Relaxed structures: Fm-3m Rh(111) on R-3 MnTiO3(0001)

4 cells of Rh(111) on 1 of MnTiO3(0001), with [01-1] along [1-210]; the film is strained by −4.7% and −4.7% in the plane and +2.8% along its normal. The learned potential PET-MAD placed the film on the substrate, for up to three pairs of terminations. DFT then relaxed up to 6 Å on each side of the interface, with the rest of the substrate held and the rest of the film rigid, and the same atoms of each slab alone.

The interface (Mn8O24Rh24Ti8), relaxed in r2SCAN+rVV10:
64
Lattice="5.113 0 0 -2.5565 4.428 0 0 0 44.8" pbc="T T F"
Mn 2.553 4.427 7.164
O 1.883 0.045 7.44
O 4.13 1.609 7.44
O 1.65 2.772 7.442
Ti -0.003 2.952 8.24
Ti 2.553 1.476 8.758
O 0.862 1.614 9.611
O -1.589 2.873 9.61
O 0.726 4.368 9.609
Mn 0 0.001 10.542
Mn 0 2.953 11.113
O 1.557 0.114 12.011
O 4.236 1.292 12.011
O 1.876 3.022 12.011
Ti 2.557 1.476 12.844
Ti 0 0 13.393
O 3.433 0.184 14.225
O 0.999 1.363 14.225
O 3.237 2.881 14.225
Mn 0 2.952 15.125
Mn 2.557 1.476 15.826
O -0.68 1.546 16.726
O 1.557 3.066 16.726
O -0.877 4.244 16.726
Ti 0 0 17.558
Ti 0 2.952 18.107
O 0.68 1.405 18.94
O -1.679 3.136 18.94
O 0.999 4.314 18.94
Mn 2.557 1.477 19.797
Mn 0.004 0.003 20.517
O 1.886 0.09 21.381
O 4.146 1.582 21.412
O 1.658 2.788 21.385
Ti -0.021 2.987 22.278
Ti 2.558 1.532 22.713
O -1.602 2.906 23.467
O 0.91 1.734 23.626
O 0.617 4.411 23.623
Mn -0.015 0.037 24.189
Rh 1.338 1.995 25.808
Rh 0.131 4.247 25.825
Rh 3.932 2.014 26.549
Rh 2.657 4.208 26.642
Rh 2.018 0.906 28.125
Rh 0.733 3.115 28.129
Rh 4.567 0.906 28.898
Rh 3.301 3.116 28.911
Rh 1.35 1.996 30.555
Rh 0.07 4.208 30.58
Rh 2.614 4.201 31.142
Rh 3.891 1.984 31.153
Rh 1.294 0.486 33.28
Rh 3.851 0.486 33.28
Rh 0.016 2.7 33.28
Rh 2.573 2.7 33.28
Rh 0.02 1.216 35.504
Rh 2.577 1.216 35.504
Rh -1.258 3.43 35.504
Rh 1.299 3.43 35.504
Rh 1.297 1.956 37.728
Rh 3.853 1.956 37.728
Rh 0.018 4.17 37.728
Rh 2.575 4.17 37.728

The strained slab of Fm-3m Rh(111) alone (Rh24), relaxed in r2SCAN+rVV10:
24
Lattice="5.113 0 0 -2.5565 4.428 0 0 0 25.6" pbc="T T F"
Rh 1.319 0.512 7.23
Rh 3.875 0.512 7.23
Rh 0.041 2.726 7.23
Rh 2.597 2.726 7.23
Rh 0.04 1.248 9.45
Rh 2.596 1.248 9.45
Rh -1.239 3.462 9.45
Rh 1.318 3.462 9.45
Rh 1.316 1.988 11.673
Rh 3.873 1.988 11.673
Rh 0.038 4.202 11.673
Rh 2.595 4.202 11.673
Rh 1.316 0.515 13.921
Rh 3.873 0.515 13.921
Rh 0.038 2.729 13.921
Rh 2.595 2.729 13.921
Rh 0.042 1.246 16.146
Rh 2.599 1.246 16.146
Rh -1.236 3.459 16.146
Rh 1.321 3.459 16.146
Rh 1.319 1.985 18.37
Rh 3.875 1.985 18.37
Rh 0.04 4.199 18.37
Rh 2.597 4.199 18.37
